Relaxed crystal structures

Sc6AsS5 (C2/m), relaxed in r2SCAN:
{"group": "C2/m", "cell": {"a": 6.437, "b": 11.146, "c": 6.441, "beta": 109.44}, "sites": [["Sc", "4i", 0.2518, 0, 0.7469], ["Sc", "8j", 0.2474, 0.3325, 0.747], ["As", "2a", 0, 0, 0], ["S", "2d", 0, 0.5, 0.5], ["S", "4g", 0, 0.333, 0], ["S", "4h", 0, 0.1662, 0.5]]}

Sc3Cu4Si4 (Immm), relaxed in r2SCAN:
{"group": "Immm", "cell": {"a": 3.941, "b": 6.388, "c": 13.025}, "sites": [["Sc", "2a", 0, 0, 0], ["Sc", "4j", 0.5, 0, 0.3735], ["Cu", "8l", 0, 0.3059, 0.3283], ["Si", "4h", 0, 0.1871, 0.5], ["Si", "4i", 0, 0, 0.2167]]}

Sc3Cu4Si4 (Immm), relaxed in PBEsol:
{"group": "Immm", "cell": {"a": 3.916, "b": 6.347, "c": 12.943}, "sites": [["Sc", "2a", 0, 0, 0], ["Sc", "4j", 0.5, 0, 0.3741], ["Cu", "8l", 0, 0.306, 0.3283], ["Si", "4h", 0, 0.1882, 0.5], ["Si", "4i", 0, 0, 0.217]]}

Sc3Se3S (I4132), relaxed in r2SCAN:
{"group": "I4_132", "cell": {"a": 10.724}, "sites": [["Sc", "24g", 0.125, 0.1259, 0.3759], ["Se", "24h", 0.125, 0.3744, 0.8756], ["S", "8a", 0.125, 0.125, 0.125]]}

Sc3Se3S (Cm), relaxed in r2SCAN:
{"group": "Cm", "cell": {"a": 12.575, "b": 3.78, "c": 6.613, "beta": 100.26}, "sites": [["Sc", "2a", 0.25, 0, 0.75], ["Sc", "2a", 0.5052, 0, 0.4864], ["Sc", "2a", 0.7433, 0, 0.2439], ["S", "2a", 0.1283, 0, 0.3807], ["Se", "2a", 0.8769, 0, 0.6179], ["Se", "2a", 0.3722, 0, 0.1232], ["Se", "2a", 0.6228, 0, 0.8667]]}

Sc4NiAu3 (P4/mmm), relaxed in r2SCAN:
{"group": "P4/mmm", "cell": {"a": 3.303, "c": 13.523}, "sites": [["Sc", "2g", 0, 0, 0.1118], ["Sc", "2g", 0, 0, 0.3705], ["Ni", "1c", 0.5, 0.5, 0], ["Au", "1d", 0.5, 0.5, 0.5], ["Au", "2h", 0.5, 0.5, 0.2415]]}

Sc5SiSe5 (C2/m), relaxed in r2SCAN:
{"group": "C2/m", "cell": {"a": 12.207, "b": 5.439, "c": 7.687, "beta": 108.45}, "sites": [["Sc", "2a", 0, 0, 0], ["Sc", "4i", 0.339, 0, 0.671], ["Sc", "4i", 0.3413, 0, 0.1699], ["Si", "2b", 0, 0.5, 0], ["Se", "2d", 0, 0.5, 0.5], ["Se", "4i", 0.1703, 0, 0.334], ["Se", "4i", 0.1697, 0, 0.8362]]}

LiSc4Se5S (C2/m), relaxed in r2SCAN:
{"group": "C2/m", "cell": {"a": 12.124, "b": 5.411, "c": 7.574, "beta": 108.19}, "sites": [["Li", "2a", 0, 0, 0], ["Sc", "4i", 0.339, 0, 0.6713], ["Sc", "4i", 0.3402, 0, 0.1682], ["S", "2b", 0, 0.5, 0], ["Se", "2d", 0, 0.5, 0.5], ["Se", "4i", 0.1717, 0, 0.334], ["Se", "4i", 0.1702, 0, 0.8368]]}

Sc5Se5S (C2/m), relaxed in r2SCAN:
{"group": "C2/m", "cell": {"a": 12.065, "b": 5.397, "c": 7.595, "beta": 108.33}, "sites": [["Sc", "2a", 0, 0, 0], ["Sc", "4i", 0.3415, 0, 0.6734], ["Sc", "4i", 0.3433, 0, 0.1679], ["S", "2b", 0, 0.5, 0], ["Se", "2d", 0, 0.5, 0.5], ["Se", "4i", 0.1692, 0, 0.3336], ["Se", "4i", 0.1684, 0, 0.8338]]}
